Relaxed structures: Cmc21 Mg2PN3(100) on I-42d CuGaTe2(110)

4 cells of Mg2PN3(100) on 2 of CuGaTe2(110), with [011] along [1-11]; the film is strained by +0.2% and −4.0% in the plane and +1.5% along its normal. The learned potential PET-MAD placed the film on the substrate, for up to three pairs of terminations. DFT then relaxed up to 6 Å on each side of the interface, with the rest of the substrate held and the rest of the film rigid, and the same atoms of each slab alone.

The interface (22 Cu, 22 Ga, 64 Mg, 96 N, 32 P and 44 Te atoms), relaxed in r2SCAN+rVV10:
280
Lattice="7.338 0 0 2.4839 13.85 0 0 0 56" pbc="T T F"
Te 2.336 6.11 6.83
Te 7.247 13.035 6.83
Te 7.25 2.702 7.113
Te 4.823 9.627 7.113
Ga 6.858 0.208 7.775
Cu 2.103 3.822 7.804
Ga 4.431 7.133 7.775
Cu 7.014 10.747 7.804
Cu 1.431 6.836 9.125
Cu 6.342 13.761 9.125
Te 3.663 2.519 9.277
Ga 6.097 3.525 9.311
Te 8.574 9.444 9.277
Ga 3.67 10.45 9.311
Te 6.238 6.148 9.369
Te 3.81 13.073 9.369
Cu 7.338 0.014 11.419
Ga 2.457 3.441 11.424
Te 2.49 6.083 11.36
Cu 4.911 6.939 11.419
Ga 7.367 10.366 11.424
Te 7.401 13.008 11.36
Te 7.304 2.576 11.474
Te 4.877 9.501 11.474
Ga 3.669 0 13.547
Cu 6.124 3.462 13.547
Te 6.103 6.019 13.499
Ga 1.242 6.925 13.547
Cu 3.697 10.387 13.547
Te 3.676 12.944 13.499
Te 3.704 2.637 13.596
Te 8.615 9.562 13.596
Te 7.373 2.637 15.621
Te 4.946 9.562 15.621
Ga 0 0 15.67
Cu 2.455 3.462 15.67
Te 2.434 6.019 15.719
Ga 4.911 6.925 15.67
Cu 7.366 10.387 15.67
Te 7.345 12.944 15.719
Te 3.648 2.557 17.743
Te 8.559 9.482 17.743
Cu 3.669 0 17.792
Ga 6.124 3.462 17.792
Te 6.16 6.099 17.841
Cu 1.242 6.925 17.792
Ga 3.697 10.387 17.792
Te 3.733 13.024 17.841
Cu 0 0 19.915
Ga 2.455 3.462 19.915
Te 2.491 6.099 19.866
Cu 4.911 6.925 19.915
Ga 7.366 10.387 19.915
Te 7.402 13.024 19.866
Te 7.317 2.557 19.963
Te 4.89 9.482 19.963
Ga 3.669 0 22.037
Cu 6.124 3.462 22.037
Te 6.103 6.019 21.988
Ga 1.242 6.925 22.037
Cu 3.697 10.387 22.037
Te 3.676 12.944 21.988
Te 3.704 2.637 22.086
Te 8.615 9.562 22.086
Te 7.344 2.628 24.112
Cu 2.421 3.467 24.14
Te 4.926 9.566 24.117
Te 2.438 6.026 24.229
Ga 4.92 6.94 24.153
Cu 7.356 10.358 24.167
Te 7.349 12.923 24.181
Ga 2.486 13.834 24.16
Te 3.624 2.524 26.196
Ga 6.061 3.507 26.247
Cu 6.167 13.803 26.231
Te 6.193 6.12 26.334
Te 8.508 9.476 26.27
Ga 3.633 10.341 26.297
Te 3.735 12.983 26.313
Cu 1.38 6.929 26.396
Ga 2.109 3.838 27.824
Cu 4.41 7.048 27.838
Cu 6.856 0.071 27.851
Te 7.264 2.514 28.383
Te 4.909 9.457 28.403
Te 7.106 13.041 28.451
Ga 7.414 10.421 28.586
Te 2.246 6.2 28.727
Mg 7.348 3.231 31.24
Mg 7.326 6.16 31.22
Mg 4.341 6.71 31.224
Mg 4.233 9.691 31.206
Mg 8.642 10.133 31.247
Mg 8.586 13.086 31.228
Mg 5.611 13.54 31.193
N 1.589 1.188 31.441
Mg 3.049 2.584 31.355
N 6.071 7.777 31.438
N 2.96 11.309 31.444
N 4.779 0.878 31.501
N 1.774 4.228 31.504
N 5.886 4.747 31.455
N 2.84 8.232 31.479
N 7.123 11.654 31.498
P 0.789 1.019 32.829
P 5.086 4.508 32.83
P 2.158 5.041 32.835
N 3.758 5.552 32.828
N 1.274 6.464 32.802
P 2.022 7.949 32.837
P 6.433 8.514 32.818
N 5.542 9.932 32.819
P 3.366 11.994 32.838
P 5.205 1.601 32.871
N 6.815 2.086 32.853
N 4.336 3.03 32.891
N 8.04 9 32.86
P 6.294 11.404 32.861
N 4.987 12.463 32.86
N 2.489 13.413 32.883
N 1.588 1.267 34.23
N 5.871 4.736 34.239
N 6.052 7.811 34.232
N 2.805 8.152 34.246
N 3.007 11.254 34.241
N 4.832 0.882 34.274
N 1.783 4.368 34.263
N 7.089 11.624 34.257
Mg 3.052 2.68 34.494
Mg 7.408 3.227 34.473
Mg 7.356 6.134 34.461
Mg 4.35 6.668 34.472
Mg 4.282 9.577 34.465
Mg 8.633 10.14 34.477
Mg 8.564 13.048 34.488
Mg 5.592 13.618 34.47
Mg 0.897 0.94 36.165
Mg 5.259 1.497 36.18
Mg 5.189 4.404 36.168
Mg 2.209 4.963 36.181
Mg 2.136 7.863 36.178
Mg 6.495 8.416 36.164
Mg 6.418 11.328 36.184
Mg 3.448 11.878 36.163
N 6.962 2.613 36.408
N 3.733 2.976 36.416
N 3.914 6.075 36.408
N 8.023 6.438 36.416
N 8.204 9.538 36.408
N 4.974 9.901 36.416
N 5.156 13.001 36.408
N 9.264 13.363 36.416
N 4.656 0.361 37.792
N 2.152 1.295 37.792
P 2.912 2.761 37.791
P 7.338 3.347 37.791
N 1.608 3.824 37.792
N 6.442 4.758 37.792
P 7.202 6.223 37.791
P 4.29 6.81 37.791
N 5.898 7.286 37.792
N 3.393 8.22 37.792
P 4.154 9.686 37.791
P 8.58 10.272 37.791
N 2.85 10.749 37.792
N 7.683 11.683 37.792
P 8.444 13.148 37.791
P 5.532 13.735 37.791
N 6.96 2.614 39.174
N 3.735 2.974 39.166
N 3.912 6.077 39.174
N 8.025 6.437 39.166
N 8.202 9.539 39.174
N 4.977 9.899 39.166
N 5.154 13.002 39.174
N 9.267 13.362 39.166
Mg 0.891 0.944 39.408
Mg 5.251 1.503 39.411
Mg 5.181 4.407 39.408
Mg 2.203 4.966 39.411
Mg 2.133 7.87 39.408
Mg 6.493 8.428 39.411
Mg 6.423 11.332 39.408
Mg 3.445 11.891 39.411
Mg 3.038 2.674 41.097
Mg 7.395 3.234 41.095
Mg 7.329 6.137 41.097
Mg 4.347 6.697 41.095
Mg 4.28 9.599 41.097
Mg 8.637 10.159 41.095
Mg 8.57 13.062 41.097
Mg 5.589 13.622 41.095
N 4.817 0.882 41.331
N 1.588 1.244 41.339
N 1.769 4.344 41.331
N 5.878 4.707 41.339
N 6.059 7.807 41.331
N 2.829 8.169 41.339
N 3.011 11.269 41.331
N 7.12 11.632 41.339
P 0.767 1.029 42.715
P 5.193 1.616 42.715
N 6.801 2.093 42.715
N 4.297 3.027 42.716
P 5.057 4.492 42.715
P 2.145 5.079 42.715
N 3.753 5.555 42.715
N 1.249 6.489 42.716
P 2.009 7.954 42.715
P 6.435 8.541 42.715
N 8.043 9.018 42.715
N 5.538 9.952 42.716
P 6.299 11.417 42.715
P 3.387 12.004 42.715
N 4.995 12.48 42.715
N 2.49 13.414 42.716
N 4.815 0.883 44.098
N 1.59 1.243 44.09
N 1.767 4.346 44.098
N 5.88 4.706 44.09
N 6.057 7.808 44.098
N 2.832 8.168 44.09
N 3.009 11.27 44.098
N 7.122 11.631 44.09
Mg 3.036 2.676 44.332
Mg 7.396 3.235 44.335
Mg 7.326 6.138 44.332
Mg 4.348 6.697 44.335
Mg 4.278 9.601 44.332
Mg 8.638 10.16 44.335
Mg 8.568 13.063 44.332
Mg 5.59 13.622 44.335
Mg 0.902 0.949 46.017
Mg 5.253 1.498 46.012
Mg 5.192 4.412 46.017
Mg 2.205 4.961 46.012
Mg 2.144 7.874 46.017
Mg 6.495 8.423 46.012
Mg 6.434 11.337 46.017
Mg 3.447 11.886 46.012
N 6.961 2.612 46.256
N 3.732 2.993 46.254
N 3.913 6.075 46.256
N 8.022 6.455 46.254
N 8.203 9.537 46.256
N 4.974 9.918 46.254
N 5.155 13 46.256
N 9.264 13.38 46.254
N 4.653 0.361 47.631
N 2.167 1.306 47.629
N 1.605 3.824 47.631
N 6.457 4.769 47.629
N 5.895 7.286 47.631
N 3.408 8.231 47.629
N 2.847 10.748 47.631
N 7.698 11.694 47.629
P 2.933 2.775 47.653
P 7.329 3.341 47.658
P 7.223 6.238 47.653
P 4.281 6.804 47.658
P 4.175 9.7 47.653
P 8.571 10.267 47.658
P 8.465 13.163 47.653
P 5.523 13.729 47.658
N 3.73 3.015 49.038
N 8.02 6.477 49.038
N 4.972 9.94 49.038
N 9.262 13.402 49.038
N 6.942 2.634 49.055
N 3.894 6.097 49.055
N 8.184 9.559 49.055
N 5.136 13.022 49.055
Mg 0.858 0.982 49.164
Mg 5.248 1.532 49.177
Mg 5.148 4.445 49.164
Mg 2.2 4.994 49.177
Mg 2.1 7.907 49.164
Mg 6.49 8.457 49.177
Mg 6.39 11.37 49.164
Mg 3.442 11.919 49.177

The strained slab of Cmc21 Mg2PN3(100) alone (64 Mg, 96 N and 32 P atoms), relaxed in r2SCAN+rVV10:
192
Lattice="7.338 0 0 2.4839 13.85 0 0 0 32" pbc="T T F"
Mg 2.994 2.715 7.083
Mg 7.38 3.267 7.073
Mg 7.284 6.177 7.083
Mg 4.332 6.73 7.073
Mg 4.236 9.64 7.083
Mg 8.621 10.192 7.073
Mg 8.525 13.102 7.083
Mg 5.573 13.655 7.073
N 4.79 0.914 7.181
N 1.568 1.285 7.202
N 1.742 4.377 7.181
N 5.858 4.747 7.202
N 6.032 7.839 7.181
N 2.81 8.21 7.202
N 2.984 11.302 7.181
N 7.1 11.672 7.202
P 0.77 1.044 8.593
P 5.176 1.619 8.587
N 6.789 2.099 8.617
N 4.295 3.04 8.619
P 5.06 4.507 8.593
P 2.128 5.082 8.587
N 3.741 5.562 8.617
N 1.247 6.502 8.619
P 2.012 7.969 8.593
P 6.418 8.544 8.587
N 8.031 9.024 8.617
N 5.537 9.965 8.619
P 6.302 11.432 8.593
P 3.37 12.007 8.587
N 4.983 12.487 8.617
N 2.489 13.427 8.619
N 4.806 0.887 9.986
N 1.572 1.263 9.988
N 1.758 4.35 9.986
N 5.862 4.726 9.988
N 6.048 7.812 9.986
N 2.814 8.188 9.988
N 3 11.275 9.986
N 7.104 11.651 9.988
Mg 3.034 2.681 10.236
Mg 7.387 3.233 10.239
Mg 7.324 6.144 10.236
Mg 4.338 6.695 10.239
Mg 4.276 9.606 10.236
Mg 8.628 10.158 10.239
Mg 8.566 13.068 10.236
Mg 5.58 13.62 10.239
Mg 0.884 0.947 11.921
Mg 5.242 1.502 11.915
Mg 5.174 4.41 11.921
Mg 2.194 4.965 11.915
Mg 2.126 7.872 11.921
Mg 6.484 8.427 11.915
Mg 6.416 11.335 11.921
Mg 3.436 11.89 11.915
N 6.95 2.62 12.156
N 3.721 2.983 12.164
N 3.902 6.083 12.156
N 8.011 6.446 12.164
N 8.192 9.546 12.156
N 4.963 9.908 12.164
N 5.144 13.008 12.156
N 9.252 13.371 12.164
N 4.644 0.369 13.54
N 2.14 1.303 13.54
P 2.9 2.768 13.54
P 7.326 3.355 13.54
N 1.596 3.831 13.54
N 6.43 4.765 13.54
P 7.19 6.231 13.54
P 4.278 6.817 13.54
N 5.886 7.294 13.54
N 3.381 8.228 13.54
P 4.142 9.693 13.54
P 8.568 10.28 13.54
N 2.838 10.756 13.54
N 7.671 11.69 13.54
P 8.432 13.156 13.54
P 5.52 13.742 13.54
N 6.948 2.622 14.923
N 3.723 2.982 14.914
N 3.9 6.084 14.923
N 8.013 6.444 14.914
N 8.19 9.547 14.923
N 4.965 9.907 14.914
N 5.142 13.009 14.923
N 9.255 13.369 14.914
Mg 0.879 0.952 15.157
Mg 5.239 1.511 15.159
Mg 5.169 4.415 15.157
Mg 2.191 4.973 15.159
Mg 2.121 7.877 15.157
Mg 6.481 8.436 15.159
Mg 6.411 11.339 15.157
Mg 3.433 11.898 15.159
Mg 3.026 2.682 16.845
Mg 7.383 3.242 16.844
Mg 7.316 6.144 16.845
Mg 4.335 6.704 16.844
Mg 4.268 9.607 16.845
Mg 8.625 10.167 16.844
Mg 8.558 13.069 16.845
Mg 5.577 13.629 16.844
N 4.805 0.889 17.08
N 1.576 1.252 17.088
N 1.757 4.352 17.08
N 5.865 4.714 17.088
N 6.047 7.814 17.08
N 2.817 8.177 17.088
N 2.999 11.277 17.08
N 7.107 11.639 17.088
P 0.755 1.037 18.463
P 5.181 1.624 18.463
N 6.789 2.1 18.464
N 4.285 3.034 18.464
P 5.045 4.499 18.463
P 2.133 5.086 18.463
N 3.741 5.563 18.464
N 1.237 6.497 18.464
P 1.997 7.962 18.463
P 6.423 8.549 18.463
N 8.031 9.025 18.464
N 5.526 9.959 18.464
P 6.287 11.424 18.463
P 3.375 12.011 18.463
N 4.983 12.488 18.464
N 2.478 13.422 18.464
N 4.803 0.89 19.846
N 1.578 1.251 19.838
N 1.755 4.353 19.846
N 5.868 4.713 19.838
N 6.045 7.815 19.846
N 2.82 8.176 19.838
N 2.997 11.278 19.846
N 7.11 11.638 19.838
Mg 3.024 2.683 20.081
Mg 7.384 3.242 20.083
Mg 7.314 6.146 20.081
Mg 4.336 6.705 20.083
Mg 4.266 9.608 20.081
Mg 8.626 10.167 20.083
Mg 8.556 13.071 20.081
Mg 5.578 13.63 20.083
Mg 0.89 0.957 21.765
Mg 5.241 1.506 21.76
Mg 5.18 4.419 21.765
Mg 2.193 4.968 21.76
Mg 2.132 7.882 21.765
Mg 6.483 8.431 21.76
Mg 6.422 11.344 21.765
Mg 3.435 11.893 21.76
N 6.949 2.62 22.004
N 3.72 3.001 22.003
N 3.901 6.082 22.004
N 8.01 6.463 22.003
N 8.191 9.545 22.004
N 4.962 9.925 22.003
N 5.143 13.007 22.004
N 9.252 13.388 22.003
N 4.641 0.368 23.379
N 2.155 1.314 23.378
P 2.921 2.783 23.401
P 7.317 3.349 23.406
N 1.593 3.831 23.379
N 6.445 4.776 23.378
P 7.211 6.245 23.401
P 4.269 6.811 23.406
N 5.883 7.293 23.379
N 3.397 8.239 23.378
P 4.163 9.708 23.401
P 8.559 10.274 23.406
N 2.835 10.756 23.379
N 7.686 11.701 23.378
P 8.453 13.17 23.401
P 5.511 13.736 23.406
N 6.93 2.642 24.804
N 3.718 3.022 24.786
N 3.882 6.104 24.804
N 8.008 6.485 24.786
N 8.172 9.567 24.804
N 4.96 9.947 24.786
N 5.124 13.029 24.804
N 9.25 13.41 24.786
Mg 0.846 0.99 24.912
Mg 5.236 1.539 24.925
Mg 5.136 4.452 24.912
Mg 2.188 5.002 24.925
Mg 2.088 7.915 24.912
Mg 6.478 8.464 24.925
Mg 6.378 11.377 24.912
Mg 3.43 11.927 24.925
